Relaxed structures from a DFT study of these cases:
- bis(ethylcyclopentadienyl)ruthenium adsorbed on a full inhibitor layer of 3-hexyne (bound by hexyne + H* → C6H11*; 3.0 per nm²) on hydroxylated monoclinic ZrO2(-111), with 4.5 bridging OH per nm²
- the reaction O-H* + Ru(EtCp)2 → O-Ru(EtCp)* + EtCpH (Ru(EtCp)2 = bis(ethylcyclopentadienyl)ruthenium) at a full inhibitor layer of 3-hexyne (bound by hexyne + H* → C6H11*; 3.0 per nm²) on hydroxylated monoclinic ZrO2(-111), with 4.5 bridging OH per nm²
- the reaction O-[C6H11]* + Ru(EtCp)2 → O-Ru(EtCp)* + [C6H11]EtCp* (Ru(EtCp)2 = bis(ethylcyclopentadienyl)ruthenium) at a full inhibitor layer of 3-hexyne (bound by hexyne + H* → C6H11*; 3.0 per nm²) on hydroxylated monoclinic ZrO2(-111), with 4.5 bridging OH per nm²
- bis(ethylcyclopentadienyl)ruthenium adsorbed on a full inhibitor layer of 3-hexyne (bound by hexyne + H* → C6H11*; 3.0 per nm²), less one molecule per cell, on hydroxylated monoclinic ZrO2(-111), with 4.5 bridging OH per nm²
- the reaction O-H* + Ru(EtCp)2 → O-Ru(EtCp)* + EtCpH (Ru(EtCp)2 = bis(ethylcyclopentadienyl)ruthenium) at a full inhibitor layer of 3-hexyne (bound by hexyne + H* → C6H11*; 3.0 per nm²), less one molecule per cell, on hydroxylated monoclinic ZrO2(-111), with 4.5 bridging OH per nm²
- the reaction O-[C6H11]* + Ru(EtCp)2 → O-Ru(EtCp)* + [C6H11]EtCp (Ru(EtCp)2 = bis(ethylcyclopentadienyl)ruthenium) at a full inhibitor layer of 3-hexyne (bound by hexyne + H* → C6H11*; 3.0 per nm²), less one molecule per cell, on hydroxylated monoclinic ZrO2(-111), with 4.5 bridging OH per nm²

They can include metastable forms and reference structures, such as a clean host or a free molecule. Learned potentials proposed many of the starting structures, and made any amorphous part.

A slab (C38H70O78RuZr36), relaxed in r2SCAN+rVV10 with the first 45 atoms held:
223
Lattice="11.9703 0 0 -4.9808 11.1149 0 0 0 32.5" pbc="T T F"
H 0.136 2.003 6.001
H 6.455 5.707 6.001
H 0.808 9.414 6
H 7.439 2.711 6.131
H 1.79 6.416 6.131
H -3.862 10.115 6.135
O -0.314 2.757 6.399
O 6.005 6.461 6.4
O 0.357 10.167 6.4
O 7.946 3.331 6.665
O 2.297 7.037 6.664
O -3.355 10.739 6.665
O 10.665 0.424 7.316
O 5.014 4.129 7.315
O -0.636 7.834 7.316
O 4.149 0.677 7.63
O 8.146 0.699 7.563
Zr 9.684 2.355 7.648
O -1.501 4.382 7.631
O 2.496 4.404 7.561
Zr 4.033 6.059 7.648
O -3.155 8.109 7.562
O 4.819 8.087 7.63
Zr -1.617 9.764 7.648
Zr 3.741 2.632 8.046
Zr -1.91 6.337 8.046
Zr 4.411 10.042 8.046
Zr 6.226 0.108 8.101
Zr 0.575 3.813 8.1
Zr 6.894 7.518 8.101
O 1.751 2.014 8.175
O 8.07 5.719 8.178
O 2.42 9.424 8.178
Zr 0.501 0.4 8.405
Zr 6.821 4.106 8.405
Zr 1.17 7.811 8.405
O 5.89 2.14 8.743
O 0.24 5.845 8.743
O 6.559 9.55 8.743
O -0.659 2.231 9.026
O 5.661 5.936 9.027
O 0.01 9.641 9.027
O 8.57 3.07 9.241
O 2.919 6.775 9.241
O -2.731 10.48 9.241
O 3.793 3.019 9.985
O -1.857 6.709 9.987
O 4.47 10.424 9.981
O 6.677 0.181 10.31
O 1.026 3.891 10.309
O 7.351 7.593 10.312
O 0.245 0.316 10.546
O 6.569 4.024 10.539
O 0.91 7.725 10.539
Zr 5.554 2.034 10.844
Zr 6.228 9.437 10.845
Zr -0.093 5.736 10.852
O 4.253 0.471 11.047
O 4.918 7.869 11.041
O -1.403 4.166 11.057
Zr -0.265 2.328 11.169
Zr 6.052 6.034 11.151
Zr 0.389 9.738 11.171
Zr 8.625 3.538 11.266
Zr 2.964 7.252 11.27
Zr -2.68 10.975 11.269
O 9.749 1.721 11.434
O 4.101 5.447 11.433
O -1.568 9.146 11.407
Zr 8.418 0.15 11.564
Zr 2.768 3.874 11.582
Zr -2.868 7.568 11.58
O 1.801 1.879 11.895
O 8.13 5.552 11.889
O 2.452 9.268 11.885
O 7.297 1.988 12.077
O 1.648 5.701 12.08
O -3.997 9.4 12.087
O 4.567 2.967 12.423
O -1.09 6.656 12.441
O 5.175 10.274 12.426
O -0.189 2.836 13.175
O 6.179 6.538 13.173
O 0.422 10.152 13.203
O -2.307 11.066 13.427
O 8.937 3.638 13.487
O 3.299 7.35 13.48
O 8.087 0.033 13.665
O 2.466 3.778 13.688
O -3.192 7.47 13.684
Zr 7.869 5.461 14.036
Zr 2.184 9.18 14.044
O 0.209 0.195 14.084
Zr 1.518 1.76 14.071
Zr 7.708 2.011 14.332
Zr -3.562 9.505 14.283
Zr 4.577 3.315 14.365
O 6.606 3.872 14.408
Zr 2.073 5.749 14.377
Zr -1.078 7.002 14.399
O 0.934 7.589 14.387
Zr 5.237 10.714 14.355
O 5.72 1.467 14.596
O 0.086 5.175 14.623
Zr -1.263 3.585 14.724
Zr 5.062 7.31 14.69
O 6.484 8.939 14.749
O 9.808 1.578 14.769
O 4.212 5.35 14.834
Zr -0.637 10.986 14.784
O -1.537 8.98 14.913
O 3.316 1.824 15.098
O -2.337 5.47 15.12
O 3.984 9.156 15.13
O 0.379 2.587 15.74
O 1.165 10.092 15.731
O 6.833 6.299 15.787
O -3.158 10.707 16.047
H 1.676 10.757 16.214
O 7.726 1.783 16.433
O 2.111 5.748 16.398
H 0.848 3.049 16.457
H 6.325 4.083 16.821
H 8.525 4.171 16.833
C 6.016 6.178 16.84
H 0.471 7.739 16.771
H 3.779 0.981 16.944
H 5.808 8.26 16.938
C 8.819 2.119 17.102
H -0.827 6.558 17.15
C -2.4 10.394 17.092
H 9.278 0.053 17.223
C 9.221 3.42 17.195
H -3.1 8.388 17.217
H 4.69 4.585 17.269
C 5.386 7.312 17.271
C 3.695 -0.001 17.409
H 2.612 3.453 17.406
C 5.755 4.808 17.404
H 10.656 1.123 17.525
H -0.914 4.516 17.5
C 1.7 5.328 17.582
C -0.033 7.191 17.569
C 9.589 0.98 17.722
H 3.478 7.982 17.863
C -2.908 9.232 17.894
H 7.033 10.008 17.912
C 1.988 4.085 18.042
C -1.641 3.923 18.072
H 5.927 1.429 18.216
H -0.517 7.926 18.209
C 4.288 7.371 18.282
H 0.393 10.112 18.291
C 0.957 6.363 18.381
H 3.868 6.374 18.427
H -1.067 3.087 18.474
H -2.175 8.902 18.628
C -4.199 9.62 18.617
C -0.369 10.853 18.569
H 0.601 1.752 18.673
H 9.326 5.696 18.826
H 1.694 7.049 18.815
C 6.115 4.686 18.887
C 5.308 1.018 19.02
H 2.294 1.488 19.034
H 7.082 5.143 19.092
H 7.345 8.751 19.118
C 9.34 0.846 19.227
H 6.175 3.635 19.173
C 9.807 4.793 19.214
H 0.463 5.883 19.226
H 4.575 1.78 19.303
H 8.293 0.615 19.429
C 1.402 2.021 19.367
C 1.637 3.529 19.391
H -4.006 10.39 19.366
H -0.92 10.426 19.41
H 5.373 5.167 19.523
H 5.035 9.001 19.509
C 4.707 7.968 19.626
H 9.954 0.05 19.651
H 9.588 1.771 19.751
H 0.75 4.028 19.794
H 9.071 4.248 19.808
H 5.95 0.84 19.885
H -1.358 5.102 19.882
H 2.442 3.741 20.111
H 5.531 7.406 20.07
H 1.62 9.464 20.165
H 3.871 7.96 20.328
H 1.136 1.643 20.358
H -0.614 7.17 20.644
C -0.897 8.085 21.14
C 1.47 9.156 21.209
H 1.839 8.128 21.274
H -3.114 7.868 21.394
C -2.22 8.456 21.535
C 0.004 9.139 21.505
H 3.349 9.991 21.889
H 1.994 11.107 22.01
C -2.147 9.746 22.144
C 2.286 10.06 22.123
C -0.78 10.167 22.125
H -1.575 5.236 22.186
H -0.784 3.659 22.344
H -2.977 10.306 22.547
H -0.405 11.103 22.509
C -1.129 4.536 22.895
H 0.854 5.386 22.96
H 2.139 9.783 23.169
Ru -0.937 8.335 23.295
H 10.056 4.21 23.579
C 0.02 5.199 23.644
C -0.353 6.49 24.304
H 0.401 4.509 24.407
H 1.618 7.536 24.456
H -2.561 6.319 24.652
C 0.556 7.539 24.657
C -1.651 6.888 24.762
C -0.173 8.572 25.321
C -1.541 8.169 25.385
H 0.236 9.492 25.71
H -2.348 8.729 25.83

A slab (C38H70O78RuZr36), relaxed in r2SCAN+rVV10 with the first 45 atoms held:
223
Lattice="11.9703 0 0 -4.9808 11.1149 0 0 0 32.5" pbc="T T F"
H 0.136 2.003 6.001
H 6.455 5.707 6.001
H 0.808 9.414 6
H 7.439 2.711 6.131
H 1.79 6.416 6.131
H -3.862 10.115 6.135
O -0.314 2.757 6.399
O 6.005 6.461 6.4
O 0.357 10.167 6.4
O 7.946 3.331 6.665
O 2.297 7.037 6.664
O -3.355 10.739 6.665
O 10.665 0.424 7.316
O 5.014 4.129 7.315
O -0.636 7.834 7.316
O 4.149 0.677 7.63
O 8.146 0.699 7.563
Zr 9.684 2.355 7.648
O -1.501 4.382 7.631
O 2.496 4.404 7.561
Zr 4.033 6.059 7.648
O -3.155 8.109 7.562
O 4.819 8.087 7.63
Zr -1.617 9.764 7.648
Zr 3.741 2.632 8.046
Zr -1.91 6.337 8.046
Zr 4.411 10.042 8.046
Zr 6.226 0.108 8.101
Zr 0.575 3.813 8.1
Zr 6.894 7.518 8.101
O 1.751 2.014 8.175
O 8.07 5.719 8.178
O 2.42 9.424 8.178
Zr 0.501 0.4 8.405
Zr 6.821 4.106 8.405
Zr 1.17 7.811 8.405
O 5.89 2.14 8.743
O 0.24 5.845 8.743
O 6.559 9.55 8.743
O -0.659 2.231 9.026
O 5.661 5.936 9.027
O 0.01 9.641 9.027
O 8.57 3.07 9.241
O 2.919 6.775 9.241
O -2.731 10.48 9.241
O 3.794 3.02 9.984
O -1.856 6.71 9.987
O 4.47 10.425 9.981
O 6.677 0.181 10.31
O 1.026 3.892 10.309
O 7.35 7.594 10.311
O 0.244 0.316 10.546
O 6.569 4.024 10.539
O 0.91 7.726 10.54
Zr 5.555 2.035 10.844
Zr 6.226 9.437 10.845
Zr -0.093 5.737 10.852
O 4.253 0.471 11.045
O 4.917 7.869 11.04
O -1.403 4.167 11.057
Zr -0.265 2.328 11.169
Zr 6.051 6.035 11.151
Zr 0.388 9.739 11.172
Zr 8.625 3.538 11.266
Zr 2.963 7.252 11.27
Zr -2.68 10.977 11.268
O 9.749 1.721 11.435
O 4.101 5.448 11.434
O -1.568 9.147 11.407
Zr 8.417 0.15 11.566
Zr 2.768 3.874 11.581
Zr -2.868 7.569 11.577
O 1.802 1.881 11.893
O 8.13 5.553 11.887
O 2.451 9.268 11.889
O 7.297 1.989 12.077
O 1.648 5.702 12.08
O -3.998 9.4 12.086
O 4.566 2.966 12.423
O -1.09 6.66 12.438
O 5.171 10.272 12.427
O -0.189 2.833 13.176
O 6.178 6.542 13.172
O 0.422 10.155 13.206
O -2.306 11.067 13.424
O 8.939 3.639 13.487
O 3.297 7.35 13.482
O 8.087 0.036 13.669
O 2.466 3.779 13.686
O -3.192 7.471 13.681
Zr 7.87 5.463 14.032
Zr 2.182 9.18 14.047
O 0.205 0.197 14.068
Zr 1.518 1.759 14.071
Zr 7.708 2.016 14.335
Zr -3.565 9.506 14.277
Zr 4.577 3.318 14.364
O 6.603 3.877 14.394
Zr 2.07 5.747 14.378
Zr -1.082 7.004 14.396
O 0.933 7.589 14.391
Zr 5.236 10.718 14.356
O 5.723 1.469 14.607
O 0.081 5.176 14.605
Zr -1.261 3.586 14.724
Zr 5.061 7.311 14.692
O 9.807 1.582 14.778
O 4.21 5.352 14.837
O 6.483 8.944 14.751
Zr -0.639 10.989 14.785
O -1.542 8.982 14.916
O 3.318 1.825 15.093
O -2.338 5.471 15.122
O 3.983 9.157 15.131
O 0.385 2.594 15.739
O 1.156 10.086 15.737
O 6.837 6.306 15.781
O -3.165 10.729 16.026
H 1.664 10.745 16.23
O 7.74 1.864 16.436
O 2.094 5.701 16.399
H 0.858 3.047 16.458
H 6.367 4.082 16.802
C 6.025 6.17 16.835
H 0.513 7.709 16.766
H 8.611 4.223 16.898
H 5.793 8.25 16.945
H 3.76 1.004 16.953
C 8.835 2.155 17.124
H -0.81 6.554 17.133
C -2.414 10.411 17.074
H 9.251 0.077 17.185
H -3.126 8.407 17.168
C 9.273 3.44 17.26
H 4.727 4.554 17.268
C 5.383 7.295 17.272
C 3.672 0.02 17.411
H 2.645 3.435 17.437
C 5.79 4.793 17.394
H 10.638 1.106 17.569
H -0.862 4.498 17.644
C 1.703 5.296 17.596
C -0.011 7.177 17.56
C 9.563 0.979 17.726
H 3.476 7.948 17.889
C -2.918 9.235 17.858
H 7.034 10.039 17.918
C 2.024 4.068 18.074
H 5.955 1.382 18.213
C -1.597 3.885 18.178
H -0.491 7.926 18.187
C 4.291 7.333 18.291
H 0.319 10.088 18.338
C 0.951 6.334 18.389
H 3.876 6.332 18.424
H -1.037 3.023 18.543
H -2.176 8.887 18.574
C -4.197 9.618 18.604
C -0.413 10.867 18.587
H 0.651 1.754 18.743
H 1.687 7.007 18.845
C 6.167 4.666 18.873
C 5.309 1.013 19.016
H 9.402 5.638 19.022
H 2.336 1.473 19.121
H 6.277 3.615 19.14
H 7.115 5.163 19.078
H 7.338 8.74 19.081
C 9.262 0.794 19.216
H 0.431 5.856 19.218
H 4.606 1.811 19.271
H 8.208 0.558 19.374
C 1.449 2.024 19.439
C 1.705 3.529 19.438
C 9.848 4.698 19.364
H -3.985 10.361 19.376
H -0.991 10.484 19.433
H 5.408 5.104 19.522
H 5.042 8.946 19.541
C 4.717 7.909 19.642
H 4.878 11.097 19.633
H 9.491 1.7 19.779
H 5.93 0.829 19.897
H 0.837 4.044 19.861
H 9.08 4.142 19.906
H 2.532 3.736 20.134
H -1.325 4.944 20.069
H 5.545 7.342 20.072
H 1.618 9.405 20.148
H 3.886 7.887 20.349
H 1.171 1.668 20.435
H -0.794 7.266 20.453
C -0.999 8.161 21.02
H 1.755 7.991 21.172
C 1.449 9.042 21.171
H -3.227 8.107 21.262
C -2.288 8.604 21.45
C -0.016 9.104 21.469
H 3.373 9.712 21.909
C 2.314 9.84 22.137
H 2.094 10.909 22.075
C -2.112 9.826 22.169
C -0.716 10.133 22.18
H -1.224 4.791 22.548
H 0.491 5.162 22.507
H -2.895 10.416 22.621
H -0.267 10.998 22.643
C -0.355 4.994 23.181
Ru -1.027 8.216 23.182
H 2.137 9.521 23.167
H 0.117 2.892 23.477
C -0.607 6.237 23.974
C -0.072 3.785 24.075
H 1.444 7.091 24.244
H 9.15 6.198 24.305
C 0.384 7.157 24.447
C -1.871 6.683 24.48
H -0.92 3.582 24.732
H 0.8 3.964 24.706
C -1.663 7.87 25.245
C -0.265 8.166 25.224
H 0.214 8.998 25.715
H -2.424 8.442 25.753

A slab (C24H52O78Zr36), relaxed in r2SCAN+rVV10 with the first 45 atoms held:
190
Lattice="11.9703 0 0 -4.9808 11.1149 0 0 0 27.5" pbc="T T F"
H 0.136 2.003 6.001
H 6.455 5.707 6.001
H 0.808 9.414 6
H 7.439 2.711 6.131
H 1.79 6.416 6.131
H -3.862 10.115 6.135
O -0.314 2.757 6.399
O 6.005 6.461 6.4
O 0.357 10.167 6.4
O 7.946 3.331 6.665
O 2.297 7.037 6.664
O -3.355 10.739 6.665
O 10.665 0.424 7.316
O 5.014 4.129 7.315
O -0.636 7.834 7.316
O 4.149 0.677 7.63
O 8.146 0.699 7.563
Zr 9.684 2.355 7.648
O -1.501 4.382 7.631
O 2.496 4.404 7.561
Zr 4.033 6.059 7.648
O -3.155 8.109 7.562
O 4.819 8.087 7.63
Zr -1.617 9.764 7.647
Zr 3.741 2.632 8.046
Zr -1.91 6.337 8.046
Zr 4.411 10.042 8.046
Zr 6.226 0.108 8.101
Zr 0.575 3.813 8.1
Zr 6.894 7.518 8.101
O 1.751 2.014 8.175
O 8.07 5.719 8.178
O 2.42 9.424 8.178
Zr 0.501 0.4 8.405
Zr 6.821 4.106 8.405
Zr 1.17 7.811 8.405
O 5.89 2.14 8.743
O 0.24 5.845 8.743
O 6.559 9.55 8.743
O -0.659 2.231 9.026
O 5.661 5.936 9.027
O 0.01 9.641 9.027
O 8.57 3.07 9.241
O 2.919 6.775 9.241
O -2.731 10.48 9.241
O 3.795 3.024 9.982
O -1.856 6.71 9.986
O 4.47 10.425 9.983
O 6.678 0.18 10.31
O 1.026 3.89 10.308
O 7.351 7.596 10.313
O 0.245 0.316 10.546
O 6.568 4.025 10.539
O 0.911 7.728 10.54
Zr 5.555 2.035 10.843
Zr 6.226 9.438 10.845
Zr -0.093 5.736 10.85
O 4.252 0.471 11.035
O 4.917 7.871 11.037
O -1.401 4.164 11.057
Zr -0.264 2.328 11.17
Zr 6.051 6.036 11.153
Zr 0.388 9.741 11.174
Zr 8.625 3.537 11.266
Zr 2.964 7.253 11.269
Zr -2.679 10.978 11.265
O 9.75 1.72 11.436
O 4.103 5.448 11.438
O -1.567 9.146 11.408
Zr 8.418 0.151 11.568
Zr 2.768 3.874 11.579
Zr -2.867 7.569 11.576
O 1.803 1.882 11.892
O 8.13 5.553 11.884
O 2.452 9.27 11.89
O 7.298 1.988 12.072
O 1.649 5.702 12.072
O -3.997 9.401 12.092
O 4.558 2.955 12.42
O -1.097 6.648 12.436
O 5.178 10.277 12.43
O -0.189 2.822 13.181
O 6.177 6.554 13.173
O 0.421 10.173 13.205
O -2.301 11.067 13.418
O 8.948 3.634 13.486
O 3.302 7.35 13.482
O 8.089 0.041 13.673
O 2.47 3.786 13.689
O -3.189 7.469 13.681
Zr 7.875 5.463 14.026
Zr 2.182 9.182 14.043
O 0.217 0.196 14.094
Zr 1.531 1.76 14.072
Zr 7.704 2.026 14.33
O 6.591 3.892 14.345
O 0.921 7.595 14.347
Zr -3.557 9.505 14.276
Zr 4.579 3.322 14.361
Zr 2.073 5.76 14.37
Zr -1.081 6.993 14.394
Zr 5.242 10.72 14.36
O 5.728 1.474 14.626
O 0.088 5.17 14.613
Zr -1.251 3.573 14.737
Zr 5.065 7.308 14.699
O 9.8 1.577 14.808
O 6.495 8.953 14.77
Zr -0.652 10.985 14.791
O 4.205 5.351 14.864
O -1.534 8.969 14.912
O 3.329 1.828 15.099
O -2.339 5.454 15.123
O 3.989 9.158 15.125
O 0.413 2.592 15.734
O 1.15 10.068 15.732
O 6.858 6.329 15.771
O -3.046 10.767 16.003
H 1.652 10.718 16.239
O 7.748 2.099 16.418
H 0.888 3.049 16.45
O 2.067 5.89 16.385
H 6.411 4.101 16.789
C 6.066 6.191 16.839
H 0.27 7.686 16.894
H 5.782 8.265 16.929
H 3.908 0.966 16.991
H 8.961 4.284 16.997
H 8.997 0.095 17.131
C -2.363 10.436 17.095
C 8.832 2.206 17.17
H 2.771 3.59 17.224
H -0.856 6.321 17.196
H -3.168 8.462 17.215
C 5.399 7.304 17.271
C 9.464 3.396 17.372
H 4.829 4.574 17.436
C 5.896 4.821 17.427
C -1.235 11.11 17.462
C 1.741 5.374 17.557
C -0.162 7.034 17.659
H 6.984 10.132 17.689
C 9.255 0.913 17.815
C 2.138 4.132 17.927
H -0.588 4.173 17.939
H 3.455 7.866 17.85
C -2.984 9.318 17.879
H 10.335 0.887 17.972
C 4.305 7.33 18.29
H -0.745 7.662 18.331
H 0.661 10.564 18.263
C -1.419 3.618 18.383
C 0.937 6.302 18.428
H 3.952 6.315 18.48
C -4.305 9.804 18.477
C -0.345 10.806 18.628
H -0.99 2.662 18.691
H -2.331 8.972 18.677
C 6.456 4.739 18.849
H 7.472 5.13 18.886
H 1.619 7.05 18.85
H 7.437 0.832 18.986
H 7.185 9.004 19.038
C 8.511 0.715 19.138
H 5.049 1.767 19.089
H -4.136 10.65 19.148
H 1.977 2.419 19.172
H 6.493 3.7 19.182
H -0.681 9.91 19.154
C 1.933 3.509 19.276
H -2.232 5.391 19.343
H 0.517 5.756 19.274
H 4.975 9.047 19.443
C 4.725 0.86 19.607
C -1.906 4.384 19.616
H 5.846 5.304 19.553
C 4.679 8.01 19.607
H 3.707 10.836 19.552
H 0.935 3.733 19.663
H 8.827 1.455 19.876
H 3.982 3.745 19.968
H 3.752 1.069 20.055
H 9.216 3.878 20.082
H 5.512 7.503 20.098
C 2.969 3.962 20.309
H 3.829 8.01 20.295
H 5.436 0.659 20.411
H -1.117 4.483 20.366
H 2.9 5.041 20.471
H 2.823 3.464 21.272

A slab (C24H52O78Zr36), relaxed in r2SCAN+rVV10 with the first 45 atoms held:
190
Lattice="11.9703 0 0 -4.9808 11.1149 0 0 0 27.5" pbc="T T F"
H 0.136 2.003 6.001
H 6.455 5.707 6.001
H 0.808 9.414 6
H 7.439 2.711 6.131
H 1.79 6.416 6.131
H -3.862 10.115 6.135
O -0.314 2.757 6.399
O 6.005 6.461 6.4
O 0.357 10.167 6.4
O 7.946 3.331 6.665
O 2.297 7.037 6.664
O -3.355 10.739 6.665
O 10.665 0.424 7.316
O 5.014 4.129 7.315
O -0.636 7.834 7.316
O 4.149 0.677 7.63
O 8.146 0.699 7.563
Zr 9.684 2.355 7.648
O -1.501 4.382 7.631
O 2.496 4.404 7.561
Zr 4.033 6.059 7.648
O -3.155 8.109 7.562
O 4.819 8.087 7.63
Zr -1.617 9.764 7.647
Zr 3.741 2.632 8.046
Zr -1.91 6.337 8.046
Zr 4.411 10.042 8.046
Zr 6.226 0.108 8.101
Zr 0.575 3.813 8.1
Zr 6.894 7.518 8.101
O 1.751 2.014 8.175
O 8.07 5.719 8.178
O 2.42 9.424 8.178
Zr 0.501 0.4 8.405
Zr 6.821 4.106 8.405
Zr 1.17 7.811 8.405
O 5.89 2.14 8.743
O 0.24 5.845 8.743
O 6.559 9.55 8.743
O -0.659 2.231 9.026
O 5.661 5.936 9.027
O 0.01 9.641 9.027
O 8.57 3.07 9.241
O 2.919 6.775 9.241
O -2.731 10.48 9.241
O 3.794 3.018 9.985
O -1.857 6.709 9.987
O 4.469 10.423 9.982
O 6.676 0.181 10.311
O 1.026 3.891 10.309
O 7.35 7.594 10.312
O 0.245 0.316 10.546
O 6.569 4.024 10.539
O 0.91 7.725 10.539
Zr 5.554 2.034 10.845
Zr 6.227 9.437 10.845
Zr -0.094 5.736 10.851
O 4.252 0.471 11.047
O 4.918 7.869 11.044
O -1.403 4.166 11.058
Zr -0.265 2.328 11.17
Zr 6.052 6.034 11.151
Zr 0.388 9.739 11.171
Zr 8.624 3.538 11.265
Zr 2.964 7.251 11.27
Zr -2.681 10.975 11.268
O 9.748 1.721 11.432
O 4.101 5.446 11.431
O -1.568 9.147 11.406
Zr 8.418 0.151 11.565
Zr 2.768 3.873 11.582
Zr -2.869 7.569 11.579
O 1.802 1.878 11.894
O 8.13 5.552 11.889
O 2.451 9.267 11.886
O 7.297 1.989 12.079
O 1.648 5.7 12.079
O -3.998 9.401 12.088
O 4.567 2.965 12.426
O -1.092 6.66 12.435
O 5.176 10.277 12.426
O -0.191 2.826 13.176
O 6.179 6.533 13.174
O 0.421 10.155 13.204
O -2.308 11.066 13.432
O 8.935 3.639 13.489
O 3.296 7.348 13.48
O 8.084 0.033 13.665
O 2.465 3.775 13.688
O -3.193 7.47 13.683
Zr 7.866 5.461 14.037
Zr 2.182 9.178 14.043
O 0.211 0.194 14.094
Zr 1.517 1.761 14.07
Zr 7.708 2.012 14.332
Zr -3.562 9.504 14.286
Zr 4.575 3.313 14.368
O 6.602 3.873 14.408
Zr 2.069 5.746 14.376
Zr -1.081 7.002 14.393
O 0.932 7.588 14.387
Zr 5.237 10.714 14.355
O 5.721 1.465 14.603
O 0.078 5.172 14.595
Zr -1.266 3.586 14.726
Zr 5.06 7.309 14.688
O 6.482 8.937 14.743
O 9.807 1.578 14.767
O 4.206 5.349 14.835
Zr -0.636 10.984 14.785
O -1.536 8.979 14.914
O 3.315 1.819 15.105
O -2.339 5.474 15.12
O 3.982 9.156 15.127
O 0.381 2.595 15.739
O 1.162 10.087 15.735
O 6.832 6.301 15.793
O -3.158 10.689 16.061
H 1.674 10.749 16.22
O 7.742 1.82 16.435
O 2.081 5.714 16.394
H 0.853 3.054 16.456
H 6.328 4.083 16.83
H 8.56 4.199 16.846
C 6.003 6.177 16.835
H 0.52 7.748 16.785
H 5.778 8.257 16.923
H 3.773 0.956 16.96
C 8.837 2.144 17.105
H -0.798 6.577 17.106
C -2.405 10.372 17.107
H 9.272 0.072 17.23
C 9.251 3.44 17.204
H -3.1 8.364 17.224
H 4.689 4.577 17.276
C 5.355 7.308 17.251
H 2.636 3.447 17.417
C 5.752 4.809 17.407
C -1.294 11.092 17.432
H 10.666 1.128 17.511
H -0.909 4.557 17.541
C 1.692 5.305 17.59
C -0.012 7.195 17.56
C 9.599 0.997 17.721
H 3.406 7.923 17.748
C -2.919 9.208 17.903
H 7.022 9.979 17.889
C -1.618 3.933 18.098
C 2.013 4.074 18.059
H 5.932 1.4 18.186
C 4.224 7.37 18.225
H -0.509 7.923 18.195
H 0.376 10.09 18.345
C 0.94 6.34 18.388
H 3.839 6.366 18.41
H -1.027 3.096 18.469
H -2.19 8.879 18.641
C -4.222 9.591 18.607
C -0.376 10.848 18.599
H 0.596 1.779 18.721
C 6.116 4.707 18.89
H 9.33 5.667 18.909
H 1.676 7.005 18.855
C 5.316 1.021 19.007
H 2.284 1.464 19.05
H 7.1 5.133 19.078
H 7.313 8.724 19.102
C 9.367 0.877 19.229
H 6.138 3.662 19.2
H 0.409 5.862 19.209
H 4.591 1.798 19.266
C 9.814 4.755 19.271
H 8.323 0.64 19.442
C 1.415 2.023 19.401
C 1.698 3.524 19.418
H 4.925 9.074 19.369
H -4.044 10.366 19.355
H 5.395 5.232 19.517
C 4.57 8.058 19.544
H -0.933 10.453 19.456
H 9.989 0.09 19.657
H 9.611 1.808 19.741
H 9.071 4.184 19.831
H 5.963 0.866 19.872
H 0.845 4.049 19.855
H -1.364 5.049 19.962
H 2.537 3.706 20.106
H 5.354 7.521 20.081
H 3.692 8.119 20.192
H 1.153 1.657 20.397
